Relaxed structures from a DFT study of these cases:
- the reaction Zn* + N2H4(g) → Zn(N2H4)* at a top Zn atom (originally bonded to 4 F and 1 O) on fluorinated wurtzite ZnO(10-10), with 11.9 F per nm²
- the reaction Zn(N2H4)* + 2 F* → Zn vacancy + ZnF2(N2H4)(g) at a top Zn atom (originally bonded to 4 F and 1 O) on fluorinated wurtzite ZnO(10-10), with 11.9 F per nm²
- the reaction Zn* + 2 F* → Zn vacancy + ZnF2(g) at a top Zn atom (originally bonded to 4 F and 1 O) on fluorinated wurtzite ZnO(10-10), with 11.9 F per nm²
- the reaction Zn* + 2 F* + N2H4(g) → Zn vacancy + ZnF2(N2H4)(g) at a top Zn atom (originally bonded to 4 F and 1 O) on fluorinated wurtzite ZnO(10-10), with 11.9 F per nm²
- a top Zn atom (originally bonded to 4 F and 1 O) carrying 1 N2H4 on fluorinated wurtzite ZnO(10-10), with 11.9 F per nm²

They can include metastable forms and reference structures, such as a clean host or a free molecule. Learned potentials proposed many of the starting structures, and made any amorphous part.

A slab (32 F, 4 H, 2 N, 48 O and 64 Zn atoms), relaxed in r2SCAN+rVV10 with the first 72 atoms held:
150
Lattice="12.232 0 0 -5.4269 10.9622 0 0 0 32.5" pbc="T T F"
F 7.604 2.604 6
F 3.189 5.344 6
F -1.225 8.085 6
F 6.592 10.825 6
F 5.708 0.108 6.566
F 1.293 2.848 6.566
F 9.11 5.589 6.566
F 4.696 8.329 6.566
Zn 0.763 1.065 7.164
Zn 8.58 3.806 7.164
Zn 4.166 6.546 7.164
Zn -0.249 9.287 7.164
Zn 6.806 1.475 7.353
Zn 2.391 4.216 7.353
Zn -2.023 6.957 7.353
Zn 5.794 9.697 7.353
O 2.419 0.333 7.753
O 10.237 3.073 7.753
O 5.822 5.814 7.753
O 1.407 8.554 7.753
F 8.484 0.379 7.923
F 4.069 3.119 7.923
F -0.345 5.86 7.923
F 7.472 8.6 7.923
O 11.643 0.29 8.563
Zn 10.093 1.431 8.645
O 7.228 3.031 8.563
Zn 5.678 4.171 8.645
O 2.813 5.771 8.563
Zn 1.264 6.912 8.645
O -1.601 8.512 8.563
Zn -3.151 9.652 8.645
Zn 3.641 1.34 8.679
Zn -0.774 4.081 8.679
Zn 7.043 6.822 8.679
Zn 2.629 9.562 8.679
F 5.519 0.695 8.988
F 1.105 3.436 8.988
F 8.922 6.176 8.988
F 4.507 8.917 8.988
Zn 12.2 0.006 10.413
Zn 7.785 2.747 10.413
Zn 3.371 5.487 10.413
Zn -1.044 8.228 10.413
O 9.46 1.704 10.505
O 5.045 4.444 10.505
O 0.63 7.185 10.505
O -3.784 9.925 10.505
O 3.331 1.725 10.573
O -1.083 4.466 10.573
O 6.734 7.206 10.573
O 2.319 9.947 10.573
Zn 6.114 0.017 10.766
Zn 1.699 2.757 10.766
Zn -2.716 5.498 10.766
Zn 5.102 8.238 10.766
Zn 9.171 0.023 11.44
Zn 10.832 2.724 11.447
Zn 4.756 2.763 11.44
Zn 0.342 5.504 11.44
Zn 6.417 5.465 11.447
Zn -4.073 8.244 11.44
Zn 2.002 8.205 11.447
Zn -2.412 10.946 11.447
O 0.27 1.677 11.48
O 6.446 1.766 11.519
O 8.087 4.417 11.48
O 2.031 4.507 11.519
O -2.384 7.247 11.519
O 3.673 7.158 11.48
O -0.742 9.898 11.48
O 5.433 9.988 11.519
O 8.652 0.374 13.308
Zn 0.795 1.273 13.319
O 10.284 3.02 13.329
O 4.253 3.135 13.316
O -0.159 5.873 13.313
Zn 4.248 6.847 13.327
O 7.659 8.609 13.316
O 2.495 0.277 13.35
Zn 6.973 1.398 13.375
Zn 8.609 4.066 13.353
Zn 2.582 4.17 13.367
O 5.911 5.783 13.35
Zn -1.837 6.892 13.376
O 1.457 8.504 13.354
Zn -0.222 9.547 13.356
Zn 5.982 9.637 13.386
Zn -0.5 4.107 14.003
Zn 3.903 1.393 14.071
O 1.133 3.049 14.096
Zn 7.357 6.849 14.069
Zn 2.882 9.592 14.067
O 5.534 0.341 14.219
O 8.984 5.804 14.231
O 4.543 8.585 14.234
O 7.251 3.067 14.324
O 2.872 5.865 14.259
O 11.68 0.337 14.371
Zn 9.987 1.361 14.405
Zn 5.587 4.11 14.43
O -1.558 8.543 14.362
Zn -3.236 9.58 14.441
Zn 1.164 6.831 14.462
F -1.052 4.626 15.822
F 6.736 7.543 15.837
F 3.284 2.053 15.858
F 2.275 10.255 15.852
Zn 1.374 2.679 15.97
Zn 5.811 0.005 16.127
Zn 9.366 5.386 16.123
Zn 3.538 5.595 16.081
Zn 4.856 8.2 16.126
Zn 0.085 0.107 16.241
O 9.405 1.643 16.248
Zn 7.817 2.764 16.191
Zn -0.901 8.218 16.211
O 5.05 4.432 16.285
O 0.625 7.059 16.341
O -3.811 9.897 16.285
F 1.832 4.543 16.411
F 6.175 1.787 16.869
F -2.56 7.206 16.863
F 5.294 9.969 16.912
O 8.115 4.406 17.048
O 0.216 1.794 17.1
O 3.65 7.184 17.079
O -0.753 9.878 17.079
Zn 9.035 0.099 17.47
Zn 8.017 8.297 17.454
Zn 10.71 2.518 17.563
Zn 4.398 2.993 17.578
Zn 6.464 5.143 17.617
Zn 1.968 7.95 17.596
Zn 0.418 5.399 17.66
Zn -2.416 10.596 17.653
F 3.472 1.4 18.311
F -1.107 4.292 18.27
F 6.93 6.928 18.263
F 2.547 9.686 18.28
H 1.324 2.976 18.708
F 9.876 1.241 18.794
F -3.4 9.395 18.83
F 5.615 3.915 18.855
N 2.97 4.11 18.912
H 3.146 5.115 18.896
F 1.206 6.712 18.903
N 1.534 3.945 18.953
H 3.394 3.766 19.772
H 1.187 4.11 19.895

A slab (32 F, 4 H, 2 N, 48 O and 64 Zn atoms), relaxed in r2SCAN+rVV10 with the first 72 atoms held:
150
Lattice="12.232 0 0 -5.4269 10.9622 0 0 0 32.5" pbc="T T F"
F 7.604 2.604 6
F 3.189 5.344 6
F -1.225 8.085 6
F 6.592 10.825 6
F 5.708 0.108 6.566
F 1.293 2.848 6.566
F 9.11 5.589 6.566
F 4.696 8.329 6.566
Zn 0.763 1.065 7.164
Zn 8.58 3.806 7.164
Zn 4.166 6.546 7.164
Zn -0.249 9.287 7.164
Zn 6.806 1.475 7.353
Zn 2.391 4.216 7.353
Zn -2.023 6.957 7.353
Zn 5.794 9.697 7.353
O 2.419 0.333 7.753
O 10.237 3.073 7.753
O 5.822 5.814 7.753
O 1.407 8.554 7.753
F 8.484 0.379 7.923
F 4.069 3.119 7.923
F -0.345 5.86 7.923
F 7.472 8.6 7.923
O 11.643 0.29 8.563
Zn 10.093 1.431 8.645
O 7.228 3.031 8.563
Zn 5.678 4.171 8.645
O 2.813 5.771 8.563
Zn 1.264 6.912 8.645
O -1.601 8.512 8.563
Zn -3.151 9.652 8.645
Zn 3.641 1.34 8.679
Zn -0.774 4.081 8.679
Zn 7.043 6.822 8.679
Zn 2.629 9.562 8.679
F 5.519 0.695 8.988
F 1.105 3.436 8.988
F 8.922 6.176 8.988
F 4.507 8.917 8.988
Zn 12.2 0.006 10.413
Zn 7.785 2.747 10.413
Zn 3.371 5.487 10.413
Zn -1.044 8.228 10.413
O 9.46 1.704 10.505
O 5.045 4.444 10.505
O 0.63 7.185 10.505
O -3.784 9.925 10.505
O 3.331 1.725 10.573
O -1.083 4.466 10.573
O 6.734 7.206 10.573
O 2.319 9.947 10.573
Zn 6.114 0.017 10.766
Zn 1.699 2.757 10.766
Zn -2.716 5.498 10.766
Zn 5.102 8.238 10.766
Zn 9.171 0.023 11.44
Zn 10.832 2.724 11.447
Zn 4.756 2.763 11.44
Zn 0.342 5.504 11.44
Zn 6.417 5.465 11.447
Zn -4.073 8.244 11.44
Zn 2.002 8.205 11.447
Zn -2.412 10.946 11.447
O 0.27 1.677 11.48
O 6.446 1.766 11.519
O 8.087 4.417 11.48
O 2.031 4.507 11.519
O -2.384 7.247 11.519
O 3.673 7.158 11.48
O -0.742 9.898 11.48
O 5.433 9.988 11.519
O 8.671 0.387 13.316
O 4.238 3.115 13.308
Zn 8.613 4.012 13.319
O 5.869 5.76 13.328
O -0.162 5.875 13.316
O 7.658 8.614 13.313
Zn -0.166 9.588 13.327
O 2.47 0.283 13.354
Zn 0.791 1.326 13.357
Zn 6.995 1.416 13.386
O 10.313 3.017 13.35
Zn 2.559 4.139 13.376
Zn 4.194 6.807 13.353
Zn -1.832 6.911 13.367
O 1.496 8.524 13.35
Zn 5.98 9.632 13.376
Zn 7.317 6.848 14.001
Zn 3.894 1.37 14.067
Zn -0.511 4.133 14.072
O 8.95 5.79 14.094
Zn 2.942 9.589 14.069
O 5.556 0.364 14.234
O 1.12 3.082 14.22
O 4.57 8.544 14.232
O 2.836 5.808 14.324
O -1.543 8.606 14.259
O 11.686 0.322 14.362
Zn 10.008 1.358 14.442
O 7.266 3.078 14.372
Zn 5.572 4.102 14.406
Zn 1.172 6.85 14.43
Zn -3.251 9.572 14.462
F 6.763 7.362 15.82
F 2.322 10.282 15.838
F 3.29 2.035 15.852
F -1.132 4.793 15.859
Zn 9.19 5.421 15.967
Zn 1.399 2.747 16.129
Zn 4.951 8.125 16.124
Zn -0.878 8.337 16.081
Zn 0.443 10.941 16.125
Zn 7.904 2.848 16.242
O 4.989 4.385 16.249
Zn 3.402 5.506 16.192
Zn -5.315 10.957 16.21
O 9.434 1.675 16.285
O 0.633 7.172 16.284
O -3.79 9.798 16.342
F -2.583 7.284 16.411
F 6.309 1.747 16.911
F 1.761 4.529 16.871
F 5.258 9.945 16.861
O 3.697 7.148 17.049
O 0.262 1.655 17.078
O 8.036 4.536 17.1
O -0.766 9.926 17.078
Zn 9.031 0.074 17.453
Zn 4.623 2.838 17.469
Zn 6.297 5.259 17.561
Zn -0.024 5.737 17.578
Zn 2.045 7.886 17.618
Zn -2.447 10.69 17.598
Zn 10.831 2.372 17.653
Zn -3.997 8.14 17.661
F 3.559 1.466 18.28
F -0.938 4.137 18.311
F 6.705 7.034 18.268
F 2.514 9.671 18.263
H 9.129 5.716 18.701
F 9.855 1.165 18.829
F 5.474 3.975 18.791
F 1.186 6.668 18.857
N -1.454 6.844 18.913
H -1.274 7.848 18.901
F -3.208 9.452 18.904
N -2.89 6.683 18.95
H -1.032 6.495 19.772
H -3.238 6.845 19.892

A slab (32 F, 4 H, 2 N, 48 O and 64 Zn atoms), relaxed in r2SCAN+rVV10 with the first 72 atoms held:
150
Lattice="12.232 0 0 -5.4269 10.9622 0 0 0 32.5" pbc="T T F"
F 7.604 2.604 6
F 3.189 5.344 6
F -1.225 8.085 6
F 6.592 10.825 6
F 5.708 0.108 6.566
F 1.293 2.848 6.566
F 9.11 5.589 6.566
F 4.696 8.329 6.566
Zn 0.763 1.065 7.164
Zn 8.58 3.806 7.164
Zn 4.166 6.546 7.164
Zn -0.249 9.287 7.164
Zn 6.806 1.475 7.353
Zn 2.391 4.216 7.353
Zn -2.023 6.957 7.353
Zn 5.794 9.697 7.353
O 2.419 0.333 7.753
O 10.237 3.073 7.753
O 5.822 5.814 7.753
O 1.407 8.554 7.753
F 8.484 0.379 7.923
F 4.069 3.119 7.923
F -0.345 5.86 7.923
F 7.472 8.6 7.923
O 11.643 0.29 8.563
Zn 10.093 1.431 8.645
O 7.228 3.031 8.563
Zn 5.678 4.171 8.645
O 2.813 5.771 8.563
Zn 1.264 6.912 8.645
O -1.601 8.512 8.563
Zn -3.151 9.652 8.645
Zn 3.641 1.34 8.679
Zn -0.774 4.081 8.679
Zn 7.043 6.822 8.679
Zn 2.629 9.562 8.679
F 5.519 0.695 8.988
F 1.105 3.436 8.988
F 8.922 6.176 8.988
F 4.507 8.917 8.988
Zn 12.2 0.006 10.413
Zn 7.785 2.747 10.413
Zn 3.371 5.487 10.413
Zn -1.044 8.228 10.413
O 9.46 1.704 10.505
O 5.045 4.444 10.505
O 0.63 7.185 10.505
O -3.784 9.925 10.505
O 3.331 1.725 10.573
O -1.083 4.466 10.573
O 6.734 7.206 10.573
O 2.319 9.947 10.573
Zn 6.114 0.017 10.766
Zn 1.699 2.757 10.766
Zn -2.716 5.498 10.766
Zn 5.102 8.238 10.766
Zn 9.171 0.023 11.44
Zn 10.832 2.724 11.447
Zn 4.756 2.763 11.44
Zn 0.342 5.504 11.44
Zn 6.417 5.465 11.447
Zn -4.073 8.244 11.44
Zn 2.002 8.205 11.447
Zn -2.412 10.946 11.447
O 0.27 1.677 11.48
O 6.446 1.766 11.519
O 8.087 4.417 11.48
O 2.031 4.507 11.519
O -2.384 7.247 11.519
O 3.673 7.158 11.48
O -0.742 9.898 11.48
O 5.433 9.988 11.519
O 2.482 0.301 13.344
O 8.659 0.391 13.306
O 10.309 3.034 13.346
O 4.245 3.125 13.309
Zn 8.614 4.04 13.335
O 5.879 5.768 13.34
O -0.151 5.873 13.32
Zn 4.187 6.793 13.347
O 7.663 8.614 13.309
Zn -0.193 9.554 13.339
Zn 0.803 1.347 13.352
Zn 6.98 1.413 13.382
Zn 2.562 4.147 13.382
Zn -1.829 6.887 13.369
O 1.474 8.498 13.353
Zn 5.988 9.635 13.361
Zn 7.327 6.848 14.011
Zn 2.907 9.594 14.034
Zn 3.909 1.382 14.075
Zn -0.507 4.132 14.089
O 5.551 0.341 14.223
O 1.129 3.087 14.232
O 8.953 5.804 14.161
O 4.55 8.561 14.175
O 11.673 0.339 14.315
O 2.848 5.807 14.349
O -1.553 8.562 14.311
Zn 9.994 1.368 14.418
O 7.269 3.071 14.357
Zn 5.581 4.102 14.421
Zn -3.228 9.591 14.412
Zn 1.168 6.832 14.476
F 6.76 7.503 15.81
F 2.327 10.247 15.828
F 3.307 2.051 15.854
F -1.111 4.812 15.853
Zn 9.241 5.408 16.045
Zn 4.874 8.174 16.047
Zn 0.086 0.058 16.148
Zn -0.896 8.268 16.144
Zn 0.448 10.905 16.113
Zn 1.412 2.772 16.153
Zn 7.911 2.797 16.217
Zn 3.449 5.495 16.218
O 9.452 1.639 16.275
O 5.028 4.368 16.27
O 0.65 7.151 16.341
O -3.793 9.882 16.268
F -2.602 7.246 16.677
F 6.303 1.716 16.891
F 1.834 4.517 16.898
F 5.296 9.94 16.851
O 0.28 1.659 17.08
O 8.064 4.457 17.093
O 3.752 7.15 17.053
O -0.761 9.9 17.065
Zn 8.008 8.284 17.384
Zn 9.046 0.063 17.453
Zn 4.616 2.803 17.471
Zn 6.362 5.168 17.627
Zn 2.093 7.88 17.627
Zn -2.434 10.635 17.609
Zn 10.84 2.351 17.667
Zn 0.048 5.749 17.745
F 3.547 1.415 18.274
F -0.834 4.077 18.276
F 6.947 6.935 18.26
F 2.537 9.669 18.261
F 9.875 1.138 18.828
F 5.45 3.925 18.813
H -1.47 7.719 18.823
F -3.182 9.206 18.763
H 9.471 5.446 18.874
F 1.435 6.59 18.888
N -1.252 6.76 19.093
N -2.448 6.109 19.575
H -3.174 6.806 19.704
H -0.617 6.833 19.884

A molecule (2 F, 4 H, 2 N and 1 Zn atoms), relaxed in r2SCAN+rVV10:
9
pbc="F F F"
Zn -0.323 -1.446 0.671
F 0.296 -1.976 -0.911
F -0.969 -1.685 2.288
N -0.222 0.625 0.247
N 0.844 0.811 -0.703
H -0.009 1.166 1.077
H -1.122 0.949 -0.103
H 0.869 -0.04 -1.261
H 0.636 1.598 -1.306
